Relaxed point defects in Zn2TaN3 (Cmc21)

Each is one defect in a periodic cell, named by the atoms that it adds and removes. Nearby atoms may have rearranged, and its site needn't be the most stable one. Unless it was free, the lattice is the bulk crystal's, which may come from another functional.

One interstitial N atom (N37Ta12Zn24, charge -3), loosely relaxed in r2SCAN:
73
Lattice="-9.7979 0 0 -4.8989 -8.5999 0 0 0 10.7522" pbc="T T T"
Zn -12.98 -6.715 0.031
Ta -9.835 -6.657 0.046
Zn -8.103 -3.808 0.044
Ta -9.723 -0.995 0.02
Zn -6.531 -6.665 0.117
Zn -11.5 -3.852 0.078
N -4.91 -3.881 1.878
N -6.534 -0.913 1.933
N -9.824 -6.584 2.035
N -9.749 -0.87 1.999
N -3.319 -0.948 1.99
N -13.111 -6.698 2.065
N -6.43 -6.694 2.126
N -11.379 -3.859 2.104
N -8.23 -3.835 2.079
Ta -4.963 -1.936 2.4
Zn -8.105 -7.684 2.644
Zn -1.7 -1.917 2.615
Zn -11.476 -7.689 2.721
Ta -4.859 -7.619 2.698
Ta -9.794 -4.732 2.732
Zn -8.06 -1.933 2.726
Zn -6.555 -4.771 2.804
Zn -3.242 -4.794 2.76
N -5.24 -2.134 4.232
N -1.451 -1.832 4.624
N -4.835 -7.681 4.677
N -11.324 -7.632 4.738
N -8.177 -7.556 4.705
N -9.754 -4.856 4.69
N -8.209 -1.873 4.735
N -3.316 -4.779 4.773
N -6.46 -4.696 4.805
Zn -3.177 -0.827 5.094
Zn -6.481 -0.984 5.344
Zn -12.955 -6.651 5.429
Ta -9.772 -6.695 5.356
Zn -6.531 -6.576 5.408
Zn -8.092 -3.776 5.407
Ta -9.747 -0.951 5.352
Ta -4.816 -3.766 5.466
Zn -11.768 -3.499 5.583
N -3.765 -2.202 6.22
N -9.77 -6.619 7.345
N -13.093 -6.783 7.447
N -6.44 -6.751 7.423
N -8.232 -3.831 7.445
N -6.349 -0.993 7.375
N -9.759 -0.928 7.351
N -4.948 -3.975 7.506
N -11.343 -3.842 7.504
Ta -4.684 -1.923 7.906
Ta -4.881 -7.665 8.047
Zn -11.424 -7.738 8.077
Zn -3.215 -4.864 8.103
Ta -9.774 -4.759 8.062
Zn -6.605 -4.847 8.106
Zn -7.982 -1.941 8.069
Zn -8.087 -7.537 8.218
Zn -1.586 -1.942 8.203
N -3.174 -0.835 8.372
N -4.889 -7.735 10.029
N -9.792 -4.824 10.043
N -11.329 -7.65 10.097
N -6.536 -4.839 10.123
N -3.269 -4.843 10.116
N -4.952 -2.129 10.112
N -8.197 -1.923 10.086
N -8.232 -7.476 10.306
N -1.443 -1.975 10.289
Zn -3.228 -0.934 10.551
Ta -4.913 -3.96 10.668
Zn -6.53 -0.969 10.675

One interstitial N atom (N37Ta12Zn24, charge +2, atomic moments summing to 0.7 μB), loosely relaxed in r2SCAN:
73
Lattice="-9.7979 0 0 -4.8989 -8.5999 0 0 0 10.7522" pbc="T T T"
Zn -6.591 -6.663 0.022
Zn -11.479 -3.786 0.015
Zn -8.124 -3.797 0.039
Zn -6.606 -0.955 0.014
Zn -3.227 -0.931 0.035
N -12.912 -7.103 1.69
N -9.826 -6.61 1.962
N -11.329 -3.777 2.042
N -4.921 -3.751 1.992
N -9.85 -0.886 1.983
N -6.521 -6.735 2.086
N -8.227 -3.846 2.073
N -6.507 -1.004 2.05
N -3.374 -0.961 2.072
N -3.554 -6.204 2.364
Ta -5.032 -7.669 2.727
Ta -9.793 -4.74 2.678
Zn -8.146 -1.949 2.737
Ta -4.924 -1.895 2.686
Zn -1.709 -1.888 2.729
Zn -11.157 -7.834 2.815
Zn -8.178 -7.681 2.761
Zn -6.604 -4.789 2.776
Zn -3.157 -4.327 2.914
N -4.973 -7.718 4.662
N -9.808 -4.837 4.655
N -4.928 -1.961 4.664
N -11.418 -7.612 4.75
N -8.271 -7.611 4.768
N -6.481 -4.76 4.78
N -3.342 -4.71 4.835
N -8.27 -1.895 4.75
N -1.602 -1.896 4.751
Ta -9.834 -6.691 5.373
Zn -13.033 -6.627 5.43
Zn -8.13 -3.789 5.435
Ta -4.947 -3.811 5.399
Ta -9.837 -0.998 5.374
Zn -6.64 -0.929 5.424
Zn -3.232 -0.921 5.436
Zn -6.644 -6.634 5.461
Zn -11.465 -3.769 5.463
N -9.814 -6.608 7.343
N -9.834 -0.896 7.348
N -4.948 -3.739 7.377
N -6.492 -0.99 7.429
N -3.363 -0.962 7.45
N -13.161 -6.697 7.46
N -6.496 -6.694 7.461
N -11.378 -3.832 7.465
N -8.251 -3.83 7.455
Zn -11.468 -7.689 8.009
Ta -4.938 -7.631 8.034
Zn -8.128 -7.672 8.103
Zn -6.622 -4.794 8.133
Zn -3.25 -4.758 8.064
Ta -9.807 -4.747 8.062
Zn -8.127 -1.938 8.107
Ta -4.921 -1.875 8.072
Zn -1.726 -1.931 8.097
N -4.901 -7.706 10.031
N -9.799 -4.857 10.047
N -11.31 -7.689 10.051
N -8.223 -7.622 10.137
N -3.333 -4.75 10.129
N -4.906 -1.989 10.058
N -8.264 -1.897 10.139
N -1.584 -1.887 10.123
N -6.47 -4.767 10.164
Zn -12.955 -6.682 10.251
Ta -9.798 -6.721 10.717
Ta -4.909 -3.848 10.745
Ta -9.828 -0.981 10.735

One interstitial N atom (N37Ta12Zn24, charge -2, atomic moments summing to 0.8 μB), loosely relaxed in r2SCAN:
73
Lattice="-9.7979 0 0 -4.8989 -8.5999 0 0 0 10.7522" pbc="T T T"
Zn -12.986 -6.705 0.034
Ta -9.81 -6.698 0.019
Ta -9.739 -0.991 0.013
Zn -6.549 -6.674 0.092
Zn -11.492 -3.861 0.071
Zn -8.101 -3.814 0.057
N -4.9 -3.853 1.888
N -6.517 -0.922 1.949
N -9.807 -6.599 2.002
N -9.748 -0.868 1.988
N -3.303 -0.946 2.03
N -13.106 -6.69 2.066
N -6.424 -6.685 2.105
N -11.367 -3.865 2.093
N -8.221 -3.835 2.088
Ta -4.946 -1.923 2.44
Zn -1.672 -1.933 2.628
Zn -11.471 -7.683 2.716
Zn -8.091 -7.662 2.654
Ta -4.857 -7.612 2.687
Ta -9.785 -4.745 2.716
Zn -8.064 -1.931 2.725
Zn -6.545 -4.771 2.796
Zn -3.233 -4.791 2.764
N -5.175 -2.076 4.293
N -1.454 -1.842 4.631
N -4.836 -7.677 4.668
N -11.324 -7.621 4.736
N -8.171 -7.537 4.701
N -9.761 -4.845 4.683
N -8.204 -1.874 4.737
N -6.419 -4.682 4.809
N -3.319 -4.741 4.783
Zn -3.165 -0.822 5.066
Ta -9.748 -0.949 5.347
Ta -9.771 -6.692 5.353
Zn -12.959 -6.634 5.417
Zn -6.52 -6.573 5.408
Zn -8.08 -3.778 5.405
Zn -6.507 -0.956 5.367
Ta -4.815 -3.725 5.468
Zn -11.666 -3.564 5.54
N -3.777 -2.083 6.307
N -9.773 -6.639 7.344
N -9.778 -0.925 7.346
N -13.102 -6.769 7.436
N -6.447 -6.75 7.426
N -8.245 -3.846 7.441
N -6.419 -1.005 7.404
N -4.982 -3.959 7.501
N -11.351 -3.866 7.492
Ta -4.882 -7.659 8.043
Ta -4.811 -1.972 7.953
Zn -11.443 -7.729 8.075
Zn -6.627 -4.861 8.115
Zn -3.226 -4.859 8.097
Ta -9.78 -4.779 8.061
Zn -8.054 -1.951 8.076
Zn -8.093 -7.574 8.178
Zn -1.573 -1.982 8.202
N -3.182 -0.892 8.208
N -4.885 -7.735 10.026
N -9.78 -4.852 10.045
N -11.335 -7.646 10.102
N -6.52 -4.827 10.134
N -3.286 -4.829 10.116
N -4.903 -2.076 10.106
N -8.207 -1.927 10.101
N -8.218 -7.577 10.243
N -1.477 -1.966 10.266
Ta -4.905 -3.934 10.679
Zn -6.543 -0.965 10.693
Zn -3.208 -0.966 10.687

One interstitial Zn atom (N36Ta12Zn25, charge +2), loosely relaxed in r2SCAN:
73
Lattice="-9.7979 0 0 -4.8989 -8.5999 0 0 0 10.7522" pbc="T T T"
Zn -6.576 -6.672 0.028
Zn -8.072 -3.781 0.014
Zn -6.575 -0.927 0.041
Zn -12.993 -6.705 0.052
Zn -11.478 -3.831 0.071
Ta -9.755 -0.946 0.069
Zn -3.253 -0.919 0.073
N -9.778 -6.672 1.93
N -8.179 -3.8 2.034
N -4.936 -3.741 1.974
N -13.114 -6.734 2.078
N -6.443 -6.707 2.06
N -6.48 -0.961 2.069
N -9.782 -0.877 2.058
N -3.367 -0.943 2.098
N -11.354 -3.849 2.19
Ta -9.693 -4.801 2.566
Zn -3.333 -4.842 2.593
Zn -1.697 -1.859 2.602
Zn -11.46 -7.664 2.731
Zn -8.096 -7.641 2.701
Ta -4.887 -7.608 2.718
Zn -6.581 -4.811 2.714
Ta -4.929 -1.88 2.675
Zn -8.096 -1.933 2.76
Zn -11.462 -3.909 4.404
N -9.717 -4.841 4.555
N -4.897 -7.712 4.707
N -8.242 -7.537 4.732
N -6.533 -4.768 4.746
N -3.403 -4.736 4.734
N -4.951 -1.972 4.669
N -11.367 -7.589 4.765
N -8.262 -1.867 4.785
N -1.637 -1.901 4.777
Ta -4.992 -3.842 5.345
Zn -3.376 -0.782 5.262
Ta -9.816 -6.655 5.368
Zn -13.017 -6.634 5.441
Zn -6.577 -6.65 5.432
Zn -8.145 -3.773 5.445
Ta -9.822 -0.967 5.386
Zn -6.622 -0.881 5.433
Zn -2.441 -2.776 6.392
N -4.897 -3.75 7.337
N -6.45 -6.722 7.443
N -9.789 -6.593 7.36
N -3.254 -1.068 7.398
N -6.437 -0.97 7.444
N -9.779 -0.889 7.366
N -13.118 -6.691 7.455
N -8.24 -3.822 7.47
N -11.382 -3.808 7.709
Zn -11.468 -7.664 8.096
Zn -8.088 -7.691 8.075
Ta -4.876 -7.617 8.066
Ta -9.777 -4.751 8.119
Zn -6.603 -4.828 8.098
Zn -8.077 -1.928 8.129
Ta -4.89 -1.9 8.058
Zn -3.236 -4.87 8.223
Zn -1.512 -1.779 8.406
N -4.884 -7.717 10.049
N -4.886 -1.984 10.029
N -8.204 -7.66 10.087
N -11.361 -7.648 10.111
N -9.766 -4.859 10.109
N -6.454 -4.779 10.11
N -8.23 -1.878 10.149
N -3.332 -4.781 10.225
N -1.551 -1.892 10.338
Ta -9.782 -6.757 10.706
Ta -4.919 -3.845 10.743

One interstitial Zn atom (N36Ta12Zn25, charge +1, atomic moments summing to 0.7 μB), loosely relaxed in r2SCAN:
73
Lattice="-9.7979 0 0 -4.8989 -8.5999 0 0 0 10.7522" pbc="T T T"
Zn -12.989 -6.711 0.031
Zn -8.077 -3.781 0.028
Zn -6.568 -0.934 0.021
Zn -6.576 -6.67 0.054
Zn -11.48 -3.824 0.066
Ta -9.758 -0.946 0.059
Zn -3.264 -0.922 0.057
N -9.783 -6.667 1.947
N -4.939 -3.754 1.943
N -6.488 -0.965 2.047
N -9.785 -0.878 2.042
N -13.113 -6.757 2.051
N -6.442 -6.697 2.082
N -8.185 -3.806 2.05
N -3.367 -0.939 2.083
N -11.364 -3.848 2.187
Zn -3.336 -4.861 2.569
Ta -9.711 -4.794 2.582
Ta -4.934 -1.891 2.648
Zn -1.699 -1.854 2.618
Zn -11.463 -7.674 2.731
Zn -8.095 -7.647 2.712
Ta -4.884 -7.613 2.717
Zn -6.572 -4.799 2.753
Zn -8.101 -1.932 2.759
Zn -11.509 -3.902 4.45
N -9.74 -4.834 4.567
N -4.964 -1.959 4.618
N -4.901 -7.711 4.702
N -8.234 -7.539 4.741
N -3.426 -4.837 4.653
N -11.352 -7.603 4.76
N -6.5 -4.718 4.782
N -8.257 -1.866 4.778
N -1.615 -1.882 4.76
Zn -3.373 -0.8 5.278
Zn -13.013 -6.672 5.438
Ta -9.811 -6.655 5.371
Zn -6.575 -6.617 5.436
Ta -4.894 -3.828 5.379
Ta -9.815 -0.964 5.385
Zn -6.603 -0.901 5.416
Zn -8.132 -3.769 5.451
Zn -2.512 -2.785 6.412
N -6.45 -6.718 7.447
N -9.799 -6.586 7.358
N -4.964 -3.823 7.394
N -6.42 -0.981 7.433
N -3.241 -0.999 7.443
N -9.765 -0.873 7.372
N -13.107 -6.694 7.456
N -8.25 -3.816 7.475
N -11.359 -3.768 7.739
Ta -4.862 -1.926 8.014
Zn -11.457 -7.675 8.087
Zn -8.095 -7.662 8.091
Ta -4.875 -7.606 8.069
Zn -6.618 -4.83 8.11
Ta -9.779 -4.744 8.13
Zn -8.066 -1.926 8.118
Zn -3.229 -4.854 8.2
Zn -1.514 -1.753 8.386
N -4.885 -1.99 9.997
N -11.351 -7.65 10.105
N -4.888 -7.712 10.051
N -8.203 -7.645 10.112
N -9.766 -4.857 10.125
N -6.469 -4.788 10.13
N -8.23 -1.882 10.141
N -3.327 -4.788 10.212
N -1.554 -1.886 10.329
Ta -9.783 -6.75 10.724
Ta -4.92 -3.85 10.718

One interstitial Ta atom (N36Ta13Zn24, charge +5), loosely relaxed in r2SCAN:
73
Lattice="-9.7979 0 0 -4.8989 -8.5999 0 0 0 10.7522" pbc="T T T"
Zn -6.556 -6.702 0.023
Ta -4.945 -3.855 0.012
Zn -8.067 -3.774 0.025
Zn -12.979 -6.746 0.073
Ta -9.705 -0.92 0.081
Zn -6.608 -0.901 0.082
Zn -3.269 -0.902 0.09
N -9.772 -6.669 1.898
N -6.401 -6.727 2.041
N -8.16 -3.81 2.038
N -4.942 -3.793 1.992
N -13.086 -6.747 2.119
N -6.511 -0.951 2.089
N -9.75 -0.874 2.074
Zn -3.26 -4.84 2.245
N -11.329 -3.853 2.176
N -3.369 -0.94 2.206
Zn -1.663 -1.883 2.251
Zn -8.084 -7.562 2.631
Ta -9.653 -4.82 2.573
Ta -4.983 -1.911 2.634
Zn -6.582 -4.854 2.704
Zn -11.427 -7.661 2.759
Ta -4.864 -7.611 2.754
Zn -8.109 -1.946 2.787
Zn -11.492 -3.916 4.231
N -9.748 -4.852 4.559
N -4.985 -1.971 4.633
Zn -3.28 -0.82 4.607
N -8.244 -7.54 4.706
N -6.595 -4.838 4.731
N -4.889 -7.724 4.755
N -11.383 -7.56 4.782
N -8.274 -1.877 4.819
N -1.688 -2.002 4.984
N -3.358 -4.486 5.091
Ta -5.154 -3.805 5.345
Ta -9.805 -6.674 5.368
Zn -6.594 -6.699 5.441
Zn -8.201 -3.8 5.422
Ta -9.817 -0.978 5.428
Zn -6.635 -0.843 5.44
Zn -13.005 -6.578 5.459
Ta -2.726 -2.868 6.457
N -4.721 -3.56 7.314
N -6.445 -6.749 7.44
N -9.764 -6.585 7.378
N -9.74 -0.888 7.397
N -6.451 -0.934 7.443
N -13.101 -6.652 7.463
N -8.208 -3.838 7.466
N -3.204 -1.182 7.481
N -11.387 -3.736 7.67
Zn -8.08 -7.707 8.061
Zn -11.469 -7.634 8.105
Ta -4.848 -7.606 8.068
Ta -9.745 -4.755 8.091
Zn -8.06 -1.932 8.143
Zn -6.711 -4.945 8.172
Ta -4.941 -1.803 8.179
Zn -3.297 -4.937 8.352
Zn -1.445 -1.685 8.491
N -4.856 -7.703 10.04
N -8.196 -7.68 10.073
N -11.352 -7.647 10.113
N -9.74 -4.849 10.05
N -6.459 -4.793 10.11
N -4.918 -1.974 10.141
N -8.219 -1.885 10.148
N -3.313 -4.776 10.298
N -1.537 -1.876 10.411
Ta -9.771 -6.755 10.679
Zn -11.418 -3.837 10.741

One interstitial Ta atom (N36Ta13Zn24, charge +4, atomic moments summing to 0.7 μB), loosely relaxed in r2SCAN:
73
Lattice="-9.7979 0 0 -4.8989 -8.5999 0 0 0 10.7522" pbc="T T T"
Zn -6.555 -6.686 0.021
Ta -4.92 -3.873 0.029
Zn -11.444 -3.847 0.045
Zn -8.069 -3.775 0.019
Zn -12.981 -6.705 0.091
Ta -9.713 -0.923 0.073
Zn -6.604 -0.899 0.082
Zn -3.253 -0.897 0.083
N -9.79 -6.675 1.893
N -6.412 -6.725 2.041
N -8.181 -3.814 2.032
N -4.949 -3.797 2.01
N -13.108 -6.736 2.111
N -6.522 -0.956 2.092
N -9.759 -0.884 2.064
N -11.346 -3.874 2.181
N -3.365 -0.938 2.194
Zn -1.667 -1.905 2.296
Zn -8.097 -7.557 2.62
Ta -9.68 -4.825 2.57
Zn -3.316 -4.85 2.605
Ta -4.98 -1.91 2.622
Zn -11.451 -7.663 2.75
Ta -4.875 -7.621 2.743
Zn -6.605 -4.853 2.707
Zn -8.119 -1.952 2.79
Zn -11.408 -3.861 4.341
N -9.729 -4.863 4.562
N -4.959 -1.986 4.622
Zn -3.285 -0.802 4.583
N -4.904 -7.738 4.741
N -8.237 -7.525 4.699
N -6.599 -4.834 4.735
N -11.361 -7.596 4.775
N -3.359 -4.635 4.802
N -8.29 -1.881 4.82
N -1.705 -1.963 4.957
Ta -5.069 -3.862 5.273
Ta -9.804 -6.681 5.373
Zn -6.59 -6.69 5.45
Zn -12.996 -6.616 5.422
Zn -8.177 -3.8 5.436
Ta -9.837 -0.98 5.44
Zn -6.622 -0.884 5.441
Ta -2.803 -2.779 6.511
N -4.711 -3.578 7.24
N -13.088 -6.672 7.428
N -6.429 -6.712 7.444
N -9.763 -6.578 7.379
N -9.726 -0.867 7.41
N -6.435 -0.943 7.448
N -8.222 -3.827 7.473
N -3.202 -1.094 7.538
N -11.413 -3.757 7.626
Zn -8.061 -7.688 8.076
Zn -11.457 -7.646 8.099
Ta -4.842 -7.589 8.072
Ta -9.766 -4.743 8.087
Zn -8.05 -1.927 8.147
Zn -6.676 -4.889 8.153
Ta -4.947 -1.841 8.199
Zn -3.254 -4.949 8.302
Zn -1.437 -1.677 8.473
N -4.856 -7.697 10.046
N -9.751 -4.842 10.046
N -8.198 -7.663 10.091
N -11.363 -7.644 10.112
N -6.453 -4.78 10.111
N -3.309 -4.772 10.238
N -4.904 -1.984 10.175
N -8.217 -1.883 10.153
N -1.533 -1.886 10.394
Ta -9.781 -6.747 10.674

N in place of one Zn atom (N37Ta12Zn23, charge +1), loosely relaxed in r2SCAN:
72
Lattice="-9.7979 0 0 -4.8989 -8.5999 0 0 0 10.7522" pbc="T T T"
Zn -6.666 -6.729 0.005
Zn -8.031 -3.74 0.049
Zn -3.253 -0.969 0.041
Ta -9.834 -6.614 0.064
N -12.84 -6.534 0.117
Zn -11.422 -3.845 0.086
Zn -6.711 -0.837 0.076
N -13.006 -6.645 1.594
N -4.893 -3.784 1.933
N -6.435 -6.728 2.036
N -9.73 -6.566 2.023
N -9.815 -0.829 1.965
N -11.306 -3.829 2.109
N -8.177 -3.791 2.079
N -3.334 -0.973 2.079
N -6.442 -0.926 2.057
Ta -4.797 -7.553 2.503
Ta -4.894 -1.905 2.65
Zn -11.419 -7.624 2.695
Zn -6.564 -4.811 2.733
Zn -3.147 -4.813 2.695
Ta -9.727 -4.71 2.729
Zn -8.087 -1.894 2.742
Zn -1.685 -1.921 2.739
Zn -8.066 -7.693 2.765
N -4.835 -7.663 4.501
N -4.898 -1.995 4.639
N -11.365 -7.601 4.718
N -9.758 -4.838 4.711
N -3.321 -4.76 4.703
N -8.231 -7.617 4.775
N -6.433 -4.751 4.759
N -8.212 -1.868 4.762
N -1.561 -1.891 4.751
Ta -9.796 -0.923 5.286
Zn -13.026 -6.663 5.417
Ta -9.804 -6.705 5.388
Zn -6.555 -6.664 5.38
Zn -11.471 -3.786 5.429
Zn -8.077 -3.766 5.429
Ta -4.874 -3.846 5.378
Zn -6.568 -0.896 5.446
Zn -3.216 -0.933 5.427
N -9.833 -0.898 7.265
N -6.522 -6.719 7.412
N -9.86 -6.626 7.387
N -4.867 -3.779 7.395
N -13.189 -6.728 7.45
N -11.378 -3.876 7.475
N -8.222 -3.836 7.453
N -3.352 -0.997 7.463
N -6.46 -0.935 7.507
Ta -4.978 -7.666 8.036
Zn -8.164 -7.685 8.091
Zn -3.179 -4.9 8.143
Ta -9.779 -4.754 8.071
Zn -6.577 -4.819 8.093
Zn -1.695 -1.957 8.089
Zn -8.135 -1.921 8.076
Ta -4.902 -1.912 8.094
Zn -11.571 -7.631 8.159
N -5.202 -7.883 9.95
N -8.407 -7.669 10.127
N -9.719 -4.81 10.068
N -4.886 -2.092 10.08
N -1.645 -2.001 10.136
N -8.249 -1.859 10.099
N -6.415 -4.806 10.166
N -11.65 -7.293 10.351
N -3.168 -5.15 10.382
Ta -4.817 -3.977 10.743
Ta -9.883 -1.025 10.717

N in place of one Zn atom (N37Ta12Zn23, charge +3), loosely relaxed in r2SCAN:
72
Lattice="-9.7979 0 0 -4.8989 -8.5999 0 0 0 10.7522" pbc="T T T"
Zn -6.646 -6.751 0.01
Ta -4.867 -3.987 0.033
Zn -8.081 -3.789 0.049
Ta -9.829 -6.66 0.059
Zn -11.272 -3.747 0.099
Zn -6.612 -1.223 0.134
Zn -3.239 -0.973 0.064
N -12.636 -6.34 0.345
N -12.984 -6.585 1.684
N -6.448 -6.737 2.04
N -9.707 -6.572 1.999
N -4.952 -3.784 1.957
N -9.814 -0.834 1.96
N -11.342 -3.833 2.073
N -8.204 -3.797 2.076
N -3.342 -0.983 2.083
N -6.459 -0.945 2.068
Ta -4.836 -7.57 2.522
Zn -11.382 -7.664 2.695
Ta -9.751 -4.715 2.714
Zn -3.192 -4.703 2.743
Ta -4.899 -1.9 2.677
Zn -1.689 -1.911 2.743
Zn -8.07 -7.707 2.771
Zn -6.615 -4.829 2.764
Zn -8.115 -1.911 2.769
N -4.869 -7.664 4.485
N -11.364 -7.604 4.703
N -9.771 -4.83 4.685
N -3.338 -4.744 4.721
N -4.904 -1.985 4.651
N -1.564 -1.881 4.749
N -8.225 -7.618 4.77
N -6.46 -4.753 4.769
N -8.234 -1.869 4.774
Zn -13.039 -6.664 5.342
Ta -9.809 -0.919 5.303
Ta -9.792 -6.697 5.358
Zn -6.568 -6.659 5.401
Zn -11.463 -3.768 5.4
Zn -8.103 -3.767 5.433
Ta -4.909 -3.838 5.374
Zn -6.577 -0.916 5.402
Zn -3.219 -0.929 5.43
N -9.826 -0.874 7.291
N -13.182 -6.713 7.403
N -6.502 -6.724 7.436
N -9.842 -6.632 7.361
N -4.883 -3.781 7.39
N -11.347 -3.839 7.454
N -8.225 -3.848 7.461
N -6.463 -0.976 7.477
N -3.358 -1 7.464
Zn -11.54 -7.66 7.825
Zn -3.175 -4.842 7.844
Zn -8.144 -7.695 8.081
Ta -4.948 -7.647 8.061
Ta -9.779 -4.763 8.059
Zn -6.586 -4.824 8.094
Zn -8.145 -1.929 8.065
Ta -4.899 -1.916 8.091
Zn -1.684 -1.928 8.08
N -5.075 -7.808 10.007
N -8.389 -7.679 10.12
N -9.738 -4.851 10.067
N -4.883 -2.112 10.093
N -1.624 -1.952 10.123
N -8.248 -1.892 10.092
N -6.438 -4.809 10.18
N -11.747 -7.144 10.504
N -3.277 -5.249 10.482
Ta -9.845 -0.991 10.714

N in place of one Zn atom (N37Ta12Zn23, charge -1), loosely relaxed in r2SCAN:
72
Lattice="-9.7979 0 0 -4.8989 -8.5999 0 0 0 10.7522" pbc="T T T"
Zn -6.671 -6.674 0.001
Zn -11.572 -3.82 0.028
Zn -8.168 -3.816 0.012
Zn -3.303 -0.9 0.013
Ta -9.968 -6.614 0.122
Zn -6.697 -0.978 0.096
N -12.137 -6.552 0.425
N -12.831 -6.873 1.64
N -6.346 -6.723 2.033
N -4.834 -3.782 2.014
N -9.802 -0.867 1.975
N -9.729 -6.611 2.108
N -11.321 -3.863 2.059
N -8.198 -3.849 2.068
N -6.441 -1.048 2.109
N -3.312 -0.956 2.069
Ta -4.701 -7.591 2.49
Zn -7.999 -7.675 2.744
Zn -6.542 -4.822 2.704
Zn -3.151 -4.847 2.66
Ta -9.754 -4.743 2.735
Zn -8.104 -1.962 2.748
Ta -4.843 -1.919 2.694
Zn -1.677 -1.938 2.704
Zn -11.37 -7.762 2.818
N -4.791 -7.689 4.511
N -9.773 -4.852 4.715
N -6.461 -4.776 4.734
N -3.306 -4.801 4.694
N -4.87 -1.991 4.678
N -1.554 -1.886 4.73
N -11.33 -7.653 4.806
N -8.193 -7.63 4.777
N -8.218 -1.898 4.77
Ta -4.886 -3.87 5.327
Ta -9.788 -0.933 5.297
Zn -12.996 -6.682 5.438
Ta -9.77 -6.723 5.4
Zn -6.521 -6.684 5.384
Zn -11.481 -3.787 5.392
Zn -8.091 -3.802 5.433
Zn -6.57 -0.945 5.465
Zn -3.194 -0.932 5.455
N -4.955 -3.747 7.284
N -9.828 -0.874 7.278
N -6.505 -6.725 7.419
N -9.853 -6.638 7.379
N -11.373 -3.835 7.402
N -8.248 -3.841 7.441
N -13.165 -6.7 7.458
N -3.366 -0.968 7.479
N -6.482 -0.945 7.487
Ta -9.821 -4.755 8.043
Ta -4.943 -7.635 8.064
Zn -6.593 -4.814 8.091
Zn -3.233 -4.813 8.07
Zn -8.147 -1.935 8.089
Ta -4.928 -1.905 8.08
Zn -1.711 -1.947 8.107
Zn -11.581 -7.652 8.219
Zn -8.161 -7.662 8.17
N -3.459 -4.382 9.943
N -5.102 -7.8 9.988
N -9.861 -4.817 10.018
N -6.532 -4.779 10.101
N -8.313 -1.917 10.099
N -5.053 -1.9 10.055
N -1.655 -1.895 10.136
N -8.422 -7.593 10.186
N -11.568 -7.657 10.33
Ta -4.988 -3.796 10.741
Ta -9.879 -0.988 10.715

N in place of one Zn atom (N37Ta12Zn23, charge -3), loosely relaxed in r2SCAN:
72
Lattice="-9.7979 0 0 -4.8989 -8.5999 0 0 0 10.7522" pbc="T T T"
Zn -6.508 -6.651 0.021
Zn -11.444 -3.77 0.034
Zn -8.076 -3.769 0.004
Zn -6.603 -0.867 0.041
N -13.633 -6.916 1.105
N -9.801 -6.631 1.975
N -8.226 -3.835 2.04
N -4.859 -3.772 2.015
N -9.873 -0.961 1.998
N -3.353 -0.987 2.044
N -6.607 -6.686 2.066
N -11.337 -3.838 2.065
N -6.473 -1 2.069
N -12.97 -6.657 2.401
Ta -4.946 -7.599 2.491
Zn -8.159 -7.696 2.716
Ta -9.78 -4.77 2.655
Zn -6.578 -4.802 2.695
Zn -8.153 -1.925 2.687
Ta -4.896 -1.906 2.671
Zn -1.694 -1.941 2.703
Zn -11.388 -7.717 2.77
Zn -3.175 -4.745 2.786
N -9.778 -4.844 4.643
N -4.871 -7.734 4.656
N -6.456 -4.762 4.731
N -4.879 -1.97 4.658
N -8.204 -1.91 4.718
N -1.597 -1.906 4.731
N -11.327 -7.653 4.813
N -8.234 -7.656 4.752
N -3.313 -4.743 4.824
Zn -6.544 -6.692 5.318
Ta -9.798 -0.983 5.286
Zn -13.035 -6.699 5.371
Ta -9.777 -6.709 5.368
Zn -11.463 -3.779 5.427
Zn -8.099 -3.796 5.399
Ta -4.902 -3.832 5.359
Zn -6.584 -0.949 5.424
Zn -3.209 -0.943 5.446
N -6.499 -6.683 7.336
N -9.769 -6.609 7.337
N -4.918 -3.741 7.325
N -9.803 -0.939 7.258
N -13.101 -6.702 7.416
N -11.327 -3.829 7.432
N -8.211 -3.824 7.423
N -6.449 -0.996 7.437
N -3.325 -0.984 7.477
Ta -4.93 -7.639 7.912
Ta -9.769 -4.751 8.042
Zn -11.512 -7.667 8.123
Zn -8.082 -7.664 8.122
Zn -3.17 -4.857 8.099
Zn -6.568 -4.82 8.083
Zn -8.121 -1.924 8.095
Ta -4.894 -1.906 8.097
Zn -1.656 -1.936 8.147
N -5.164 -7.806 9.772
N -11.171 -7.703 10.043
N -9.762 -4.807 10.011
N -3.289 -4.468 9.995
N -8.183 -7.596 10.125
N -6.442 -4.752 10.082
N -4.939 -1.968 10.071
N -8.224 -1.857 10.112
N -1.511 -1.858 10.164
Ta -9.786 -6.702 10.713
Ta -4.854 -3.868 10.744
Ta -9.759 -0.868 10.742
Zn -3.197 -0.91 10.747
